Relaxed structures: P6/mmm MgB2(10-11) on Fm-3m NiO(100)

4 cells of MgB2(10-11) on 3 of NiO(100), with [1-210] along [011]; the film is strained by +0.2% and −4.3% in the plane and +0.2% along its normal. The learned potential PET-MAD placed the film on the substrate, for up to three pairs of terminations. DFT then relaxed up to 6 Å on each side of the interface, with the rest of the substrate held and the rest of the film rigid, and the same atoms of each slab alone.

The interface (48 B, 24 Mg, 54 Ni and 54 O atoms), relaxed in r2SCAN+rVV10:
180
Lattice="2.9364 0 0 0 17.5875 0 0 0 43.2" pbc="T T F"
O 1.466 1.442 6.588
Ni 2.934 2.907 6.603
O 1.465 4.373 6.588
Ni 2.934 5.839 6.6
O 1.466 7.304 6.588
Ni 2.934 8.77 6.603
O 1.465 10.235 6.588
Ni 2.934 11.701 6.6
O 1.466 13.167 6.588
Ni 2.934 14.632 6.603
O 1.465 16.098 6.588
Ni 2.934 17.564 6.6
Ni 1.465 1.441 8.699
O 2.933 2.906 8.72
Ni 1.466 4.372 8.699
O 2.934 5.838 8.717
Ni 1.465 7.304 8.699
O 2.933 8.769 8.72
Ni 1.466 10.235 8.699
O 2.934 11.7 8.717
Ni 1.465 13.166 8.699
O 2.933 14.632 8.72
Ni 1.466 16.097 8.699
O 2.934 17.563 8.717
O 1.467 1.441 10.82
Ni 2.935 2.906 10.802
O 1.467 4.372 10.82
Ni 2.935 5.838 10.801
O 1.467 7.303 10.82
Ni 2.935 8.769 10.802
O 1.467 10.234 10.82
Ni 2.935 11.7 10.801
O 1.467 13.166 10.82
Ni 2.935 14.631 10.802
O 1.467 16.096 10.82
Ni 2.935 17.562 10.801
Ni 1.468 1.44 12.911
O 0 2.906 12.911
Ni 1.468 4.371 12.911
O 0 5.837 12.911
Ni 1.468 7.303 12.911
O 0 8.768 12.911
Ni 1.468 10.234 12.911
O 0 11.699 12.911
Ni 1.468 13.165 12.911
O 0 14.631 12.911
Ni 1.468 16.096 12.911
O 0 17.562 12.911
O 1.468 1.445 14.986
Ni 0 2.911 14.986
O 1.468 4.376 14.986
Ni 0 5.842 14.986
O 1.468 7.308 14.986
Ni 0 8.773 14.986
O 1.468 10.239 14.986
Ni 0 11.704 14.986
O 1.468 13.17 14.986
Ni 0 14.636 14.986
O 1.468 16.101 14.986
Ni 0 17.567 14.986
Ni 1.468 1.45 17.061
O 0 2.916 17.061
Ni 1.468 4.381 17.061
O 0 5.847 17.061
Ni 1.468 7.313 17.061
O 0 8.778 17.061
Ni 1.468 10.244 17.061
O 0 11.71 17.061
Ni 1.468 13.175 17.061
O 0 14.641 17.061
Ni 1.468 16.107 17.061
O 0 17.572 17.061
O 1.47 1.436 19.119
Ni 0.002 2.903 19.128
O 1.47 4.393 19.146
Ni 0.001 8.752 19.149
O 1.47 10.229 19.12
Ni 0.002 11.697 19.128
O 1.47 13.186 19.146
Ni 0.001 17.546 19.148
Ni 0.002 5.842 19.169
O 1.47 7.275 19.176
Ni 0.002 14.636 19.169
O 1.47 16.068 19.175
Ni 1.47 1.41 21.186
O 0.002 2.946 21.163
Ni 1.471 4.353 21.204
O 0.002 8.719 21.198
Ni 1.47 10.205 21.186
O 0.002 11.739 21.163
Ni 1.471 13.146 21.203
O 0.002 17.513 21.196
Ni 1.47 7.295 21.299
Ni 1.47 16.089 21.297
O 0.003 5.788 21.364
O 0.003 14.58 21.361
O 1.47 1.393 23.139
O 1.47 10.187 23.14
Ni 0.002 2.738 23.344
Ni 0.002 11.534 23.345
O 1.47 7.269 23.43
Ni 0.002 8.793 23.445
O 1.47 16.057 23.422
Ni 0.002 17.583 23.447
Ni 0.002 5.783 23.465
Ni 0.002 14.576 23.46
O 1.47 4.244 23.713
O 1.471 13.039 23.712
B 1.471 4.765 25.108
B 1.471 13.56 25.109
B 0.003 0.401 25.487
Mg 1.471 7.24 25.498
B 0.003 9.201 25.486
Mg 1.471 16.038 25.489
B 0.003 5.229 25.848
B 0.003 14.025 25.848
Mg 0.003 2.681 25.858
Mg 0.003 11.481 25.857
B 1.471 0.797 26.105
B 1.471 9.591 26.102
B 0.003 6.232 27.33
B 0.003 15.024 27.33
B 1.471 1.863 27.557
B 1.471 10.657 27.557
Mg 1.471 4.335 27.825
Mg 1.471 13.128 27.826
Mg 0.003 8.695 27.852
Mg 0.003 17.49 27.852
B 1.471 6.775 28.147
B 1.471 15.568 28.146
B 0.003 2.401 28.239
B 0.003 11.193 28.237
B 0.003 3.457 29.606
B 1.471 7.791 29.551
B 0.003 12.253 29.607
B 1.471 16.585 29.553
Mg 1.471 1.513 29.99
Mg 0.003 5.894 29.962
Mg 1.471 10.306 29.989
Mg 0.003 14.687 29.962
B 1.471 3.981 30.345
B 0.003 8.378 30.345
B 1.471 12.775 30.345
B 0.003 17.172 30.345
B 0.003 0.654 31.753
B 1.471 5.051 31.753
B 0.003 9.447 31.753
B 1.471 13.844 31.753
Mg 0.001 3.117 32.085
Mg 1.469 7.514 32.085
Mg 0.001 11.911 32.085
Mg 1.469 16.308 32.085
B 1.471 1.201 32.452
B 0.003 5.598 32.452
B 1.471 9.995 32.452
B 0.003 14.392 32.452
B 1.469 2.268 33.873
B 0.001 6.665 33.873
B 1.469 11.062 33.873
B 0.001 15.459 33.873
Mg 0 0.328 34.135
Mg 1.468 4.725 34.135
Mg 0 9.122 34.135
Mg 1.468 13.518 34.135
B 0.001 2.747 34.561
B 1.47 7.144 34.561
B 0.001 11.541 34.561
B 1.47 15.938 34.561
B 0 3.841 36.084
B 1.468 8.238 36.084
B 0 12.635 36.084
B 1.468 17.032 36.084
Mg 1.467 1.907 36.363
Mg 2.935 6.304 36.363
Mg 1.467 10.701 36.363
Mg 2.935 15.098 36.363
B 1.47 4.332 36.485
B 0.001 8.729 36.485
B 1.47 13.126 36.485
B 0.001 17.523 36.485

The strained slab of P6/mmm MgB2(10-11) alone (48 B and 24 Mg atoms), relaxed in r2SCAN+rVV10:
72
Lattice="2.9364 0 0 0 17.5875 0 0 0 24" pbc="T T F"
B 0.006 0.303 6.481
B 1.474 4.7 6.481
B 0.006 9.097 6.481
B 1.474 13.494 6.481
Mg 0.006 2.72 6.647
Mg 1.474 7.117 6.647
Mg 0.006 11.514 6.647
Mg 1.474 15.911 6.647
B 1.474 0.767 6.864
B 0.006 5.163 6.863
B 1.474 9.56 6.863
B 0.006 13.957 6.864
B 1.474 1.839 8.467
B 0.006 6.236 8.467
B 1.474 10.633 8.467
B 0.006 15.029 8.467
Mg 1.474 4.251 8.862
Mg 0.006 8.648 8.862
Mg 1.474 13.045 8.862
Mg 0.006 17.442 8.862
B 0.006 2.298 9.126
B 1.474 6.695 9.126
B 0.006 11.092 9.126
B 1.474 15.489 9.126
B 0.006 3.378 10.589
B 1.474 7.775 10.589
B 0.006 12.172 10.589
B 1.474 16.569 10.589
Mg 1.474 1.447 10.942
Mg 0.006 5.844 10.942
Mg 1.474 10.241 10.942
Mg 0.006 14.638 10.942
B 1.474 3.908 11.299
B 0.006 8.305 11.299
B 1.474 12.702 11.299
B 0.006 17.099 11.299
B 0.006 0.581 12.707
B 1.475 4.978 12.707
B 0.006 9.374 12.707
B 1.475 13.771 12.707
Mg 0.004 3.044 13.039
Mg 1.473 7.441 13.039
Mg 0.004 11.838 13.039
Mg 1.473 16.235 13.039
B 1.474 1.128 13.405
B 0.006 5.525 13.405
B 1.474 9.922 13.405
B 0.006 14.319 13.405
B 1.473 2.195 14.826
B 0.005 6.592 14.826
B 1.473 10.989 14.826
B 0.005 15.385 14.826
Mg 0.004 0.255 15.089
Mg 1.472 4.652 15.089
Mg 0.004 9.049 15.089
Mg 1.472 13.445 15.089
B 0.005 2.674 15.515
B 1.473 7.071 15.515
B 0.005 11.468 15.515
B 1.473 15.865 15.515
B 0.004 3.768 17.037
B 1.472 8.165 17.037
B 0.004 12.562 17.037
B 1.472 16.959 17.037
Mg 1.47 1.834 17.317
Mg 0.002 6.231 17.317
Mg 1.47 10.628 17.317
Mg 0.002 15.025 17.317
B 1.473 4.259 17.439
B 0.005 8.656 17.439
B 1.473 13.053 17.439
B 0.005 17.45 17.439
